Relaxed point defects in SiC (P63mc)

Each is one defect in a periodic cell, named by the atoms that it adds and removes. Nearby atoms may have rearranged, and its site needn't be the most stable one. Unless it was free, the lattice is the bulk crystal's, which may come from another functional.

Cl in place of one Si atom (C48ClSi47, charge +3), loosely relaxed in r2SCAN:
96
Lattice="0 0 10.0763 9.2329 5.3306 0 0 10.6612 0" pbc="T T T"
C 1.712 2.769 1.811
C 9.218 15.853 1.832
C 4.621 2.671 1.879
C 0 5.335 1.887
C 3.088 5.335 1.879
C 6.146 5.325 1.886
C 1.533 7.997 1.882
C 4.622 8 1.881
C 7.608 8.033 1.852
C 3.081 10.658 1.887
C 6.155 10.651 1.883
C 7.697 13.322 1.879
Si 4.607 4.437 2.529
Si 7.621 4.403 2.547
Si 1.54 4.519 2.545
Si 3.076 7.111 2.53
Cl 9.172 7.104 2.509
Si 1.596 9.745 2.548
Si 4.622 9.767 2.531
Si 3.139 12.4 2.546
Si 6.154 12.431 2.53
Si 9.231 12.445 2.53
Si 6.091 7.062 2.55
Si 7.7 9.838 2.55
C 4.611 4.439 4.415
C 7.68 4.436 4.417
C 1.536 4.452 4.415
C 3.074 7.109 4.414
C 6.143 7.1 4.419
C 1.543 9.771 4.418
C 4.615 9.771 4.417
C 7.693 9.78 4.42
C 3.082 12.432 4.415
C 6.153 12.435 4.414
C 9.231 12.439 4.416
C 9.222 7.107 4.556
Si 1.601 2.703 5.047
Si 3.086 5.34 5.047
Si 1.539 7.984 5.049
Si 6.143 10.668 5.05
Si 4.627 13.329 5.046
Si 7.689 13.311 5.048
Si -0.001 5.341 5.055
Si 6.142 5.323 5.056
Si 4.601 8 5.05
Si 7.622 8.033 5.06
Si 3.085 10.656 5.056
Si 9.227 15.914 5.054
C 1.531 2.662 6.921
C 0 5.334 6.93
C 3.075 5.331 6.927
C 6.15 5.327 6.93
C 9.231 5.336 6.925
C 1.54 7.997 6.93
C 4.616 7.995 6.931
C 7.696 7.992 6.929
C 3.08 10.66 6.93
C 6.156 10.66 6.93
C 4.616 13.323 6.927
C 7.693 13.326 6.928
Si 3.089 3.559 7.543
Si 7.682 6.212 7.542
Si 0 8.872 7.549
Si 9.232 8.896 7.542
Si 1.548 11.544 7.541
Si 1.541 6.222 7.558
Si 4.614 6.22 7.557
Si 3.079 8.883 7.559
Si 6.145 8.89 7.553
Si 4.62 11.549 7.558
Si 7.693 11.551 7.558
Si 6.155 14.211 7.557
C 0.004 3.559 9.445
C 3.091 3.561 9.449
C 6.158 3.555 9.45
C 4.62 6.22 9.45
C 7.691 6.216 9.442
C 1.546 11.549 9.444
C 1.541 6.221 9.452
C 0.003 8.879 9.455
C 3.082 8.884 9.453
C 6.157 8.886 9.46
C 4.62 11.548 9.453
C 7.697 11.55 9.451
Si 0 0.003 9.989
Si 1.545 2.668 9.986
Si 7.701 7.991 9.994
Si 0.001 5.344 10.066
Si 3.079 5.341 10.064
Si 6.144 5.324 10.066
Si 1.548 7.995 10.068
Si 4.614 7.991 10.067
Si 3.09 10.655 10.067
Si 6.16 10.667 10.068
Si 4.626 13.321 10.064
Si 7.688 13.324 10.065

Cl in place of one Si atom (C48ClSi47, charge +1, atomic moments summing to 1.1 μB), loosely relaxed in r2SCAN:
96
Lattice="0 0 10.0763 9.2329 5.3306 0 0 10.6612 0" pbc="T T T"
Si 4.625 2.672 -0.001
Si 0.001 5.337 0
Si 6.156 5.333 0.002
Si 4.609 8.002 0.002
Si 3.079 10.664 0.002
Si 6.149 10.675 0
C 1.752 2.792 1.806
C 7.505 8.113 1.829
C 0 10.377 1.791
C 4.631 2.68 1.888
C 0 5.327 1.892
C 6.159 5.335 1.893
C 3.106 5.359 1.885
C 1.548 7.972 1.885
C 4.605 8.01 1.89
C 3.075 10.665 1.892
C 6.126 10.689 1.886
C 7.686 13.301 1.885
Si 4.619 4.447 2.524
Si 1.575 4.512 2.524
Si 0 7.109 2.52
Si 3.082 7.115 2.522
Si 6.101 7.09 2.54
Si 1.559 9.744 2.521
Si 4.609 9.779 2.526
Si 7.657 9.85 2.53
Si 3.125 12.424 2.534
Si 6.15 12.446 2.522
Si 7.672 15.073 2.522
Cl 9.202 7.482 2.67
C 3.077 1.782 4.42
C 4.617 4.448 4.417
C 7.687 4.44 4.411
C 1.543 4.452 4.412
C 3.078 7.113 4.413
C 6.15 7.112 4.424
C 1.541 9.774 4.411
C 4.612 9.779 4.418
C 7.686 9.783 4.417
C 6.151 12.443 4.413
C 9.231 12.441 4.413
C 9.222 7.12 4.624
Si 4.623 2.674 5.044
Si 0 5.339 5.043
Si 3.087 5.343 5.044
Si 6.155 5.331 5.048
Si 1.54 7.994 5.038
Si 4.606 8.006 5.047
Si 3.075 10.664 5.047
Si 6.143 10.674 5.047
Si 7.69 13.323 5.039
Si 9.229 15.944 5.047
Si 1.584 2.702 5.081
Si 7.64 8.034 5.091
C -0.001 -0.001 6.932
C 1.546 2.675 6.95
C 4.62 2.671 6.927
C 0 5.335 6.928
C 3.082 5.339 6.926
C 6.157 5.334 6.93
C 1.541 7.996 6.921
C 4.613 8.002 6.93
C 3.076 10.665 6.929
C 6.15 10.669 6.93
C 7.692 13.326 6.921
C 7.684 8.007 6.957
Si 0.001 8.871 7.549
Si 0.001 3.566 7.562
Si 3.095 3.569 7.558
Si 6.16 3.557 7.56
Si 1.543 6.223 7.557
Si 4.621 6.227 7.56
Si 7.692 6.218 7.561
Si 3.074 8.888 7.56
Si 6.139 8.899 7.566
Si 1.543 11.549 7.558
Si 4.613 11.558 7.56
Si 7.692 11.553 7.558
C 3.097 3.569 9.445
C 0.003 8.864 9.431
C 1.539 0.889 9.452
C 0.003 3.556 9.458
C 6.163 3.559 9.454
C 1.543 6.216 9.451
C 4.624 6.228 9.453
C 7.699 6.219 9.456
C 3.075 8.89 9.454
C 6.145 8.897 9.457
C 7.694 11.546 9.452
C 4.614 11.559 9.453
Si 1.555 2.669 10.023
Si 7.687 7.998 10.029
Si 0.002 10.641 10.045
Si 3.086 5.343 10.074
Si 1.54 7.991 10.073
Si 7.695 13.321 10.073

Cl in place of one Si atom (C48ClSi47, charge -1), loosely relaxed in r2SCAN:
96
Lattice="0 0 10.0763 9.2329 5.3306 0 0 10.6612 0" pbc="T T T"
Cl 8.833 15.757 0.224
C 1.554 2.677 1.878
C 4.627 2.671 1.88
C 0.014 5.34 1.878
C 3.088 5.341 1.883
C 6.161 5.336 1.885
C 1.556 8.004 1.88
C 4.632 8.003 1.878
C 7.711 8.007 1.879
C 3.096 10.668 1.878
C 6.169 10.664 1.883
C 7.701 13.329 1.887
C 0.008 10.664 2.127
Si 0.023 1.817 2.533
Si 3.084 1.78 2.508
Si 1.551 4.449 2.507
Si 4.618 4.445 2.513
Si 0.012 7.114 2.512
Si 3.094 7.112 2.512
Si 6.168 7.115 2.511
Si 1.585 9.771 2.534
Si 4.629 9.78 2.507
Si 7.706 9.785 2.511
Si 6.158 12.437 2.514
Si 7.667 4.427 2.572
C 0.01 1.794 4.423
C 3.085 1.781 4.406
C 4.619 4.445 4.406
C 7.684 4.437 4.448
C 1.548 4.455 4.4
C 0.009 7.118 4.407
C 3.093 7.112 4.403
C 6.168 7.111 4.406
C 1.558 9.773 4.424
C 4.631 9.774 4.4
C 7.706 9.785 4.402
C 6.159 12.439 4.407
Si 0.009 0.006 5.049
Si 1.551 2.681 5.038
Si 4.621 2.668 5.037
Si 0.012 5.34 5.033
Si 3.085 5.337 5.032
Si 6.151 5.333 5.044
Si 1.557 7.998 5.032
Si 4.631 8.001 5.034
Si 7.705 8.011 5.031
Si 3.097 10.664 5.038
Si 6.164 10.664 5.032
Si 7.694 13.323 5.044
C 0.014 0.009 6.945
C 1.548 2.684 6.903
C 4.621 2.668 6.923
C 0.011 5.339 6.92
C 3.087 5.337 6.915
C 6.151 5.333 6.917
C 1.56 7.997 6.905
C 4.628 8.001 6.92
C 7.706 8.015 6.903
C 3.098 10.66 6.903
C 6.165 10.666 6.915
C 7.695 13.322 6.918
Si 0.018 3.556 7.547
Si 6.163 3.558 7.549
Si 7.692 6.239 7.528
Si 0.016 8.876 7.529
Si 3.088 8.899 7.548
Si 1.582 0.914 7.595
Si 3.084 3.558 7.563
Si 1.552 6.226 7.552
Si 4.62 6.227 7.556
Si 6.168 8.892 7.552
Si 7.703 11.548 7.556
Si 4.623 11.552 7.563
C 1.762 1.017 9.359
C 0.021 3.56 9.442
C 6.172 3.563 9.443
C 1.559 6.206 9.446
C 4.586 6.24 9.448
C 7.465 6.373 9.354
C 0.02 8.616 9.359
C 3.094 8.899 9.442
C 6.153 8.911 9.446
C 7.698 11.514 9.448
C 3.109 3.597 9.453
C 4.67 11.555 9.453
Si 1.576 2.645 10.042
Si 3.079 10.704 10.042
Si 4.623 2.669 10.06
Si 0.017 5.329 10.063
Si 3.086 5.338 10.07
Si 6.105 5.345 10.065
Si 1.584 7.978 10.064
Si 4.624 8.012 10.062
Si 7.7 8.044 10.062
Si 6.166 10.665 10.071
Si 7.68 13.275 10.067

Cl in place of one Si atom (C48ClSi47, charge -3), loosely relaxed in r2SCAN:
96
Lattice="0 0 10.0763 9.2329 5.3306 0 0 10.6612 0" pbc="T T T"
Cl 8.718 5.641 0.459
C 1.549 2.655 1.877
C 0.016 5.33 1.876
C 3.091 5.322 1.883
C 6.167 5.333 1.88
C 1.569 7.983 1.878
C 4.631 7.995 1.874
C 7.705 7.998 1.88
C 3.107 10.652 1.879
C 6.175 10.665 1.883
C 4.631 13.324 1.877
C 7.713 13.334 1.878
C 0.078 10.622 2.253
Si 1.551 4.432 2.502
Si 4.627 4.439 2.502
Si 0.02 7.116 2.503
Si 3.093 7.095 2.503
Si 6.169 7.107 2.502
Si 4.639 9.774 2.502
Si 7.707 9.776 2.503
Si 3.086 12.425 2.504
Si 6.174 12.443 2.503
Si 0.023 1.774 2.563
Si 1.604 9.739 2.557
Si 7.713 15.094 2.564
C 0.013 1.806 4.448
C 1.551 4.448 4.399
C 4.617 4.432 4.393
C 0.015 7.114 4.406
C 3.102 7.097 4.399
C 6.174 7.104 4.4
C 4.642 9.766 4.398
C 7.709 9.788 4.394
C 3.086 12.43 4.407
C 6.162 12.436 4.4
C 7.681 15.088 4.448
C 1.592 9.747 4.451
Si 1.549 2.675 5.047
Si 0.015 5.339 5.034
Si 3.09 5.327 5.032
Si 6.152 5.317 5.029
Si 1.57 7.988 5.049
Si 4.637 7.99 5.032
Si 7.711 8.018 5.029
Si 3.105 10.647 5.049
Si 0.02 10.657 5.041
Si 6.17 10.663 5.031
Si 4.622 13.321 5.035
Si 7.697 13.325 5.047
C 1.548 2.682 6.907
C 0.01 5.339 6.921
C 3.085 5.329 6.915
C 6.135 5.319 6.88
C 1.564 7.986 6.907
C 4.631 7.994 6.917
C 7.7 8.031 6.879
C 0.006 10.663 6.923
C 3.104 10.65 6.906
C 6.165 10.667 6.915
C 4.62 13.323 6.922
C 7.691 13.32 6.908
Si 0.01 3.55 7.543
Si 7.673 6.24 7.492
Si 6.17 14.22 7.544
Si 3.082 3.549 7.57
Si 1.549 6.227 7.57
Si 4.626 6.219 7.559
Si 0.014 8.868 7.589
Si 3.083 8.887 7.551
Si 6.167 8.888 7.559
Si 4.619 11.548 7.571
Si 1.567 11.558 7.588
Si 7.705 11.559 7.569
C 7.363 6.42 9.224
C 0.024 8.611 9.338
C 1.802 11.683 9.331
C 0.004 3.545 9.438
C 6.174 3.567 9.438
C 4.566 6.231 9.45
C 3.086 8.885 9.44
C 6.127 8.937 9.449
C 3.109 3.586 9.458
C 1.566 6.179 9.457
C 7.689 11.52 9.458
C 4.67 11.557 9.458
Si 1.569 2.631 10.036
Si 6.124 5.36 10.031
Si 1.522 7.996 10.038
Si 7.66 8.021 10.032
Si 3.075 10.686 10.037
Si 7.746 13.331 10.038
Si 0.01 5.326 10.054
Si 3.078 5.328 10.068
Si 4.612 8.006 10.053
Si 6.165 10.674 10.069
Si 4.632 13.33 10.055

Cl in place of one Si atom (C48ClSi47, charge -2, atomic moments summing to 0.6 μB), loosely relaxed in r2SCAN:
96
Lattice="0 0 10.0763 9.2329 5.3306 0 0 10.6612 0" pbc="T T T"
Cl 9.011 15.765 0.481
C 1.551 2.679 1.877
C 4.627 2.674 1.876
C 0.013 5.342 1.874
C 3.089 5.342 1.882
C 6.171 5.338 1.881
C 1.547 8.013 1.872
C 4.63 8.005 1.873
C 7.711 8.005 1.873
C 3.088 10.667 1.877
C 6.166 10.667 1.882
C 7.704 13.337 1.883
C 0.017 0.022 2.218
Si 3.083 1.782 2.505
Si 4.623 4.45 2.506
Si 1.551 4.453 2.504
Si 0.008 7.119 2.505
Si 3.09 7.116 2.502
Si 6.17 7.114 2.505
Si 4.628 9.781 2.504
Si 7.704 9.785 2.503
Si 6.161 12.441 2.506
Si 0.018 1.839 2.565
Si 7.669 4.431 2.589
Si 1.593 9.767 2.573
C 0.01 1.805 4.441
C 3.082 1.781 4.405
C 4.617 4.444 4.399
C 1.547 4.458 4.398
C 0.008 7.12 4.402
C 3.095 7.111 4.393
C 6.169 7.112 4.402
C 1.565 9.77 4.445
C 4.631 9.774 4.398
C 7.704 9.789 4.395
C 6.153 12.439 4.398
C 7.677 4.435 4.458
Si 1.55 2.686 5.045
Si 4.619 2.669 5.036
Si 0.01 5.344 5.033
Si 3.086 5.338 5.032
Si 6.148 5.331 5.044
Si 1.562 7.994 5.034
Si 4.631 7.999 5.033
Si 7.704 8.018 5.036
Si 3.099 10.663 5.046
Si 6.163 10.666 5.031
Si 7.686 13.322 5.041
Si 0.007 0.007 5.063
C 0.009 0.006 6.937
C 1.547 2.688 6.904
C 4.617 2.666 6.922
C 0.008 5.343 6.919
C 3.086 5.336 6.914
C 6.143 5.327 6.902
C 1.568 7.991 6.889
C 4.63 7.999 6.918
C 7.704 8.024 6.893
C 3.1 10.658 6.904
C 6.162 10.666 6.913
C 7.68 13.318 6.897
Si 0.012 3.556 7.545
Si 6.165 3.56 7.545
Si 7.681 6.24 7.538
Si 0.009 8.859 7.523
Si 3.084 8.894 7.543
Si 1.572 0.909 7.588
Si 3.082 3.556 7.567
Si 1.549 6.229 7.558
Si 4.626 6.223 7.562
Si 6.169 8.889 7.559
Si 4.62 11.552 7.566
Si 7.701 11.556 7.561
C 1.79 1.037 9.336
C 7.399 6.412 9.29
C 0.015 8.502 9.266
C 0.012 3.559 9.438
C 6.174 3.565 9.44
C 1.569 6.182 9.449
C 3.084 8.893 9.437
C 3.112 3.595 9.456
C 4.581 6.232 9.453
C 6.14 8.926 9.45
C 7.684 11.508 9.452
C 4.668 11.558 9.456
Si 1.571 2.649 10.034
Si 6.143 5.357 10.044
Si 1.554 7.97 10.034
Si 7.685 8.019 10.037
Si 3.077 10.7 10.033
Si 7.704 13.294 10.043
Si 4.628 2.672 10.055
Si 0.01 5.329 10.054
Si 3.089 5.332 10.069
Si 4.62 8.008 10.054
Si 6.16 10.666 10.069

Cl in place of one Si atom (C48ClSi47, atomic moments summing to 0.5 μB), loosely relaxed in r2SCAN:
96
Lattice="0 0 10.0763 9.2329 5.3306 0 0 10.6612 0" pbc="T T T"
Cl 8.923 15.808 0.202
C 1.549 2.675 1.885
C 4.627 2.671 1.88
C 0.01 5.339 1.878
C 3.088 5.334 1.882
C 6.168 5.336 1.883
C 1.557 7.999 1.883
C 4.628 8 1.878
C 7.706 8.009 1.883
C 3.091 10.665 1.885
C 6.163 10.668 1.882
C 7.705 13.334 1.884
C 0.018 10.67 2.132
Si 0.013 1.824 2.546
Si 3.088 1.783 2.513
Si 4.621 4.445 2.514
Si 1.548 4.455 2.514
Si 0.011 7.113 2.514
Si 3.094 7.106 2.514
Si 6.165 7.115 2.513
Si 1.586 9.76 2.547
Si 4.631 9.775 2.514
Si 7.701 9.788 2.514
Si 6.16 12.441 2.514
Si 7.669 4.428 2.573
C 0.008 1.795 4.431
C 3.086 1.782 4.407
C 4.622 4.445 4.405
C 7.69 4.44 4.447
C 1.547 4.453 4.403
C 0.01 7.116 4.407
C 3.094 7.109 4.402
C 6.167 7.112 4.407
C 1.559 9.771 4.431
C 4.63 9.774 4.404
C 7.703 9.787 4.402
C 6.161 12.442 4.405
Si 0.011 0.007 5.046
Si 1.552 2.681 5.034
Si 4.625 2.671 5.033
Si 0.009 5.339 5.033
Si 3.087 5.335 5.03
Si 6.153 5.335 5.04
Si 1.559 7.992 5.032
Si 4.629 8 5.033
Si 7.701 8.016 5.031
Si 3.098 10.665 5.034
Si 6.164 10.667 5.03
Si 7.697 13.323 5.041
C 1.552 2.684 6.908
C 4.626 2.671 6.92
C 0.009 5.338 6.92
C 3.086 5.337 6.914
C 6.151 5.334 6.914
C 1.562 7.993 6.904
C 4.628 8 6.92
C 7.702 8.018 6.903
C 3.1 10.663 6.908
C 6.165 10.666 6.914
C 7.695 13.321 6.915
C 0.005 0.004 6.956
Si 1.569 0.906 7.527
Si 0.011 3.559 7.544
Si 6.168 3.561 7.547
Si 7.679 6.246 7.526
Si 0.016 8.86 7.526
Si 3.088 8.891 7.544
Si 3.091 3.563 7.55
Si 1.551 6.222 7.552
Si 4.619 6.226 7.553
Si 6.164 8.893 7.552
Si 7.701 11.548 7.553
Si 4.631 11.556 7.55
C 1.795 1.036 9.348
C 0.006 3.559 9.442
C 3.102 3.573 9.445
C 6.174 3.565 9.444
C 1.557 6.194 9.446
C 4.584 6.229 9.446
C 7.464 6.383 9.353
C 0.028 8.608 9.357
C 3.086 8.887 9.442
C 6.142 8.915 9.446
C 7.686 11.517 9.447
C 4.645 11.562 9.445
Si 1.556 2.702 10.073
Si 4.628 2.673 10.067
Si 0.007 5.333 10.066
Si 3.081 5.329 10.073
Si 6.107 5.344 10.067
Si 1.581 7.959 10.071
Si 4.622 8.001 10.066
Si 7.682 8.051 10.069
Si 3.118 10.658 10.074
Si 6.155 10.666 10.073
Si 7.681 13.278 10.067

Cl in place of one Si atom (C48ClSi47, charge +2, atomic moments summing to 0.5 μB), loosely relaxed in r2SCAN:
96
Lattice="0 0 10.0763 9.2329 5.3306 0 0 10.6612 0" pbc="T T T"
C 1.714 2.73 1.835
C 7.405 8.162 1.768
C 4.628 2.685 1.876
C 3.073 5.322 1.878
C 6.151 5.341 1.884
C 1.526 7.978 1.879
C 4.566 7.999 1.871
C 0.038 10.543 1.877
C 3.079 10.66 1.882
C 6.128 10.702 1.872
C 9.218 10.661 1.883
C 7.699 13.34 1.881
Si 4.61 4.448 2.522
Si 7.635 4.426 2.547
Si 1.521 4.497 2.543
Si 3.057 7.101 2.518
Si 6.088 7.112 2.508
Si 1.609 9.711 2.543
Si 4.618 9.771 2.512
Si 7.655 9.824 2.508
Si 3.165 12.407 2.537
Si 9.223 12.438 2.523
Si 6.151 12.457 2.519
Cl 0.187 1.606 2.612
C 1.533 4.439 4.417
C 4.614 4.443 4.411
C 7.689 4.441 4.421
C 3.071 7.1 4.406
C 6.143 7.102 4.395
C 1.552 9.757 4.419
C 4.616 9.77 4.403
C 7.692 9.778 4.395
C 3.094 12.431 4.413
C 6.157 12.443 4.407
C 9.229 12.435 4.412
C 0.03 1.745 4.53
Si 3.083 5.334 5.042
Si 6.146 5.334 5.045
Si 1.539 7.974 5.047
Si 4.604 7.996 5.029
Si 7.639 8.022 5.015
Si 3.09 10.652 5.048
Si 6.148 10.667 5.029
Si 9.223 10.663 5.045
Si 4.633 13.333 5.043
Si 7.692 13.315 5.045
Si 1.61 2.69 5.062
Si 0.01 10.576 5.073
C 1.534 2.662 6.929
C 4.615 2.668 6.924
C 3.072 5.33 6.924
C 6.15 5.332 6.924
C 9.23 5.33 6.937
C 1.534 7.993 6.929
C 4.606 7.993 6.909
C 7.696 7.992 6.901
C 3.076 10.661 6.925
C 6.152 10.67 6.909
C 9.228 10.662 6.924
C 7.691 13.329 6.928
Si 7.682 6.22 7.545
Si 6.134 8.897 7.523
Si 9.224 8.892 7.543
Si 1.545 11.544 7.547
Si 3.084 3.56 7.551
Si 6.153 3.556 7.556
Si 1.535 6.218 7.556
Si 4.611 6.223 7.552
Si 3.074 8.883 7.551
Si 4.616 11.553 7.55
Si 7.688 11.551 7.553
Si 9.231 14.204 7.559
C 1.537 0.891 9.447
C 6.153 3.564 9.448
C 1.531 6.22 9.449
C 4.61 6.224 9.446
C 7.686 6.233 9.447
C 3.065 8.889 9.443
C 6.123 8.905 9.406
C 9.217 8.886 9.445
C 4.607 11.561 9.443
C 7.688 11.557 9.448
C 3.077 3.561 9.454
C 9.228 14.221 9.463
Si 1.526 2.668 10.001
Si 9.224 5.347 10.013
Si 7.65 8.022 10.023
Si 4.62 2.669 10.064
Si 3.07 5.341 10.065
Si 6.143 5.336 10.067
Si 1.537 7.994 10.068
Si 4.6 8.002 10.058
Si 3.082 10.659 10.064
Si 6.142 10.673 10.058
Si 9.223 10.669 10.067
Si 7.682 13.331 10.068
